Relaxed structures from a DFT study of gaseous Al(nPr)Cl; name: chloro(propyl)aluminium

They can include metastable forms and fragments. An ion may have rearranged or come apart. Learned potentials proposed many of the starting structures.

The neutral form of Al(nPr)Cl (1 Al, 3 C, 1 Cl and 7 H atoms, doublet), relaxed in ωB97X-D3(BJ):
12
pbc="F F F"
Al 2.07 -0.576 0.585
C -1.186 -0.668 0.23
C -0.462 0.577 -0.274
C 0.938 0.252 -0.81
H -2.199 -0.439 0.568
H -1.254 -1.427 -0.555
H -0.658 -1.114 1.083
H -0.385 1.304 0.54
H -1.061 1.051 -1.061
H 0.879 -0.41 -1.68
H 1.456 1.161 -1.142
Cl 1.864 0.29 2.514

The cation of Al(nPr)Cl (1 Al, 3 C, 1 Cl and 7 H atoms, charge +1, singlet), relaxed in ωB97X-D3(BJ):
12
pbc="F F F"
Al 1.321 -0.506 0.707
C -0.979 -0.344 0.56
C -0.627 0.474 -0.689
C 0.919 0.533 -0.846
H -2.042 -0.458 0.78
H -0.624 -1.4 0.477
H -0.579 0.13 1.49
H -1.043 1.477 -0.589
H -1.085 0.009 -1.562
H 1.28 0.08 -1.77
H 1.322 1.546 -0.799
Cl 2.136 -1.543 2.242

The anion of Al(nPr)Cl (1 Al, 3 C, 1 Cl and 7 H atoms, charge -1, singlet), relaxed in ωB97X-D3(BJ):
12
pbc="F F F"
Al 2.316 -0.658 0.498
C -1.218 -0.664 0.223
C -0.45 0.571 -0.247
C 0.946 0.208 -0.755
H -2.232 -0.417 0.559
H -1.299 -1.403 -0.582
H -0.693 -1.137 1.059
H -0.355 1.261 0.597
H -1.05 1.089 -1.013
H 0.865 -0.437 -1.645
H 1.468 1.118 -1.104
Cl 1.703 0.469 2.411
